Relaxed structures from a DFT study of these cases:
- Ni (Fm-3m)
- pseudomorphic Ni on bare TaC(100)

They can include metastable forms and reference structures, such as a clean host or a free molecule. Learned potentials proposed many of the starting structures, and made any amorphous part.

Whole layers (C8NiTa8, net moment 0.5 μB), relaxed in r2SCAN+rVV10 with the first 4 atoms held:
17
Lattice="2.6203 -1.7468 0 1.7468 2.6203 0 0 0 37.6" pbc="T T F"
Ta 0 0 2
C 2.184 0.437 2
C 0 0 4.227
Ta 2.184 0.437 4.227
Ta 0 0 6.448
C 2.184 0.437 6.453
C 0 0 8.655
Ta 2.184 0.437 8.698
Ta 0 0 10.886
C 2.184 0.437 10.907
C 0 0 13.126
Ta 2.184 0.437 13.1
Ta 0 0 15.336
C 2.183 0.437 15.374
C 0.001 -0.001 17.511
Ta 2.184 0.436 17.541
Ni 0 0 19.304

Whole layers (C8NiTa8), relaxed in PBEsol with the first 4 atoms held:
17
Lattice="2.6203 -1.7468 0 1.7468 2.6203 0 0 0 37.6" pbc="T T F"
Ta 0 0 2
C 2.184 0.437 2
C 0 0 4.227
Ta 2.184 0.437 4.227
Ta 0 0 6.434
C 2.184 0.437 6.439
C 0 0 8.635
Ta 2.184 0.437 8.67
Ta 0 0 10.856
C 2.184 0.437 10.873
C 0 0 13.082
Ta 2.184 0.437 13.062
Ta 0 0 15.278
C 2.184 0.437 15.32
C 0 0 17.451
Ta 2.184 0.437 17.472
Ni 0 0 19.232

Whole layers (C8NiTa8), relaxed in rev-vdW-DF2 with the first 4 atoms held:
17
Lattice="2.6203 -1.7468 0 1.7468 2.6203 0 0 0 37.6" pbc="T T F"
Ta 0 0 2
C 2.184 0.437 2
C 0 0 4.227
Ta 2.184 0.437 4.227
Ta 0 0 6.455
C 2.184 0.437 6.459
C 0 0 8.671
Ta 2.184 0.437 8.707
Ta 0 0 10.908
C 2.184 0.437 10.926
Ta 2.184 0.437 13.133
C 0 0 13.151
Ta 0 0 15.363
C 2.184 0.437 15.408
C 0 0 17.556
Ta 2.184 0.437 17.576
Ni 0 0 19.362

Whole layers (C8NiTa8), relaxed in RPBE with the first 4 atoms held:
17
Lattice="2.6203 -1.7468 0 1.7468 2.6203 0 0 0 37.6" pbc="T T F"
Ta 0 0 2
C 2.184 0.437 2
C 0 0 4.227
Ta 2.184 0.437 4.227
Ta 0 0 6.484
C 2.184 0.437 6.485
C 0 0 8.719
Ta 2.184 0.437 8.757
Ta 0 0 10.974
C 2.184 0.437 11
C 0 0 13.244
Ta 2.184 0.437 13.229
Ta 0 0 15.48
C 2.184 0.437 15.524
C 0 0 17.704
Ta 2.184 0.437 17.709
Ni 0 0 19.53

Whole layers (C8Ni2Ta8, net moment 1.4 μB), relaxed in r2SCAN+rVV10 with the first 4 atoms held:
18
Lattice="2.6203 -1.7468 0 1.7468 2.6203 0 0 0 37.6" pbc="T T F"
Ta 0 0 2
C 2.184 0.437 2
C 0 0 4.227
Ta 2.184 0.437 4.227
Ta 0 0 6.449
C 2.184 0.437 6.454
C 0 0 8.657
Ta 2.184 0.437 8.701
Ta 0.001 0 10.889
C 2.184 0.437 10.909
C 0.002 0 13.127
Ta 2.185 0.437 13.108
C 2.185 0.437 15.371
Ta 4.366 0.873 15.354
C 0.006 0.001 17.524
Ta 2.191 0.438 17.565
Ni 4.323 0.865 19.407
Ni 2.17 0.434 20.277

Whole layers (C8Ni2Ta8, net moment 1.1 μB), relaxed in PBEsol with the first 4 atoms held:
18
Lattice="2.6203 -1.7468 0 1.7468 2.6203 0 0 0 37.6" pbc="T T F"
Ta 0 0 2
C 2.184 0.437 2
C 0 0 4.227
Ta 2.184 0.437 4.227
Ta 0 0 6.437
C 2.183 0.437 6.44
C 4.366 0.873 8.638
Ta 2.183 0.436 8.673
C 2.182 0.436 10.876
Ta 4.366 0.873 10.86
Ta 2.182 0.436 13.074
C 4.365 0.873 13.085
C 2.181 0.436 15.318
Ta 4.365 0.873 15.299
Ta 2.181 0.436 17.503
C 4.365 0.873 17.47
Ni 4.363 0.873 19.322
Ni 2.179 0.436 20.179

Whole layers (C8Ni2Ta8, net moment 1.1 μB), relaxed in rev-vdW-DF2 with the first 4 atoms held:
18
Lattice="2.6203 -1.7468 0 1.7468 2.6203 0 0 0 37.6" pbc="T T F"
Ta 0 0 2
C 2.184 0.437 2
C 0 0 4.227
Ta 2.184 0.437 4.227
C 2.183 0.436 6.46
Ta 4.366 0.873 6.458
Ta 2.182 0.436 8.711
C 4.365 0.873 8.673
C 2.181 0.436 10.93
Ta 4.365 0.873 10.91
Ta 2.18 0.436 13.144
C 4.364 0.873 13.152
C 2.179 0.436 15.405
Ta 4.363 0.873 15.382
Ta 2.179 0.436 17.603
C 4.362 0.872 17.571
Ni 4.358 0.872 19.446
Ni 2.174 0.435 20.341

Whole layers (C8Ni2Ta8, net moment 1.2 μB), relaxed in RPBE with the first 4 atoms held:
18
Lattice="2.6203 -1.7468 0 1.7468 2.6203 0 0 0 37.6" pbc="T T F"
Ta 0 0 2
C 2.184 0.437 2
C 0 0 4.227
Ta 2.184 0.437 4.227
Ta 0 0 6.484
C 2.184 0.437 6.487
C 0.001 0 8.72
Ta 2.184 0.437 8.76
Ta 0.001 0 10.977
C 2.184 0.437 11.002
C 0.001 0 13.242
Ta 2.184 0.437 13.237
Ta 0.001 0 15.497
C 2.184 0.437 15.521
C 0.001 0 17.707
Ta 2.185 0.437 17.733
Ni 0.002 0 19.605
Ni 2.185 0.437 20.59

Whole layers (C8Ni3Ta8, net moment 2.4 μB), relaxed in r2SCAN+rVV10 with the first 4 atoms held:
19
Lattice="2.6203 -1.7468 0 1.7468 2.6203 0 0 0 37.6" pbc="T T F"
Ta 0 0 2
C 2.184 0.437 2
C 0 0 4.227
Ta 2.184 0.437 4.227
Ta 0 0 6.438
C 2.183 0.437 6.455
C 0 0 8.65
Ta 2.183 0.437 8.7
Ta 0 0 10.889
C 2.183 0.437 10.897
C 0 0 13.126
Ta 2.183 0.437 13.083
Ta 0 0 15.349
C 2.183 0.437 15.371
C 0 0 17.485
Ta 2.183 0.437 17.581
Ni 0 0 19.344
Ni 2.184 0.437 20.548
Ni 0 0 21.605

Whole layers (C8Ni3Ta8, net moment 1.6 μB), relaxed in PBEsol with the first 4 atoms held:
19
Lattice="2.6203 -1.7468 0 1.7468 2.6203 0 0 0 37.6" pbc="T T F"
Ta 0 0 2
C 2.184 0.437 2
C 0 0 4.227
Ta 2.184 0.437 4.227
Ta 0 0 6.431
C 2.184 0.437 6.441
C 0 0 8.635
Ta 2.184 0.437 8.672
Ta 0 0 10.86
C 2.184 0.437 10.87
C 0 0 13.082
Ta 2.184 0.437 13.059
Ta 0 0 15.29
C 2.184 0.437 15.322
C 0 0 17.434
Ta 2.184 0.437 17.504
Ni 0 0 19.269
Ni 2.184 0.437 20.485
Ni 0 0 21.504

Whole layers (C8Ni3Ta8, net moment 1.6 μB), relaxed in rev-vdW-DF2 with the first 4 atoms held:
19
Lattice="2.6203 -1.7468 0 1.7468 2.6203 0 0 0 37.6" pbc="T T F"
Ta 0 0 2
C 2.184 0.437 2
C 0 0 4.227
Ta 2.184 0.437 4.227
Ta 0 0 6.452
C 2.183 0.437 6.461
Ta 2.183 0.436 8.71
C 1.747 2.62 8.67
C 2.183 0.436 10.924
Ta 1.746 2.62 10.912
Ta 2.183 0.436 13.128
C 1.746 2.62 13.151
C 2.183 0.436 15.409
Ta 1.746 2.62 15.376
C 4.366 0.873 17.539
Ta 2.183 0.436 17.606
Ni 4.366 0.873 19.396
Ni 2.182 0.436 20.625
Ni 4.365 0.872 21.666

Whole layers (C8Ni3Ta8, net moment 1.8 μB), relaxed in RPBE with the first 4 atoms held:
19
Lattice="2.6203 -1.7468 0 1.7468 2.6203 0 0 0 37.6" pbc="T T F"
Ta 0 0 2
C 2.184 0.437 2
C 0 0 4.227
Ta 2.184 0.437 4.227
Ta 0 0 6.478
C 2.184 0.437 6.487
C 0 0 8.716
Ta 2.184 0.437 8.759
Ta 0.001 0 10.977
C 2.184 0.437 10.996
C 0.001 0 13.241
Ta 2.184 0.437 13.222
Ta 0.001 0.001 15.49
C 2.184 0.437 15.522
C 0.001 0.001 17.683
Ta 2.185 0.437 17.731
Ni 0.001 0.001 19.565
Ni 2.184 0.437 20.83
Ni 0.001 0.001 21.898
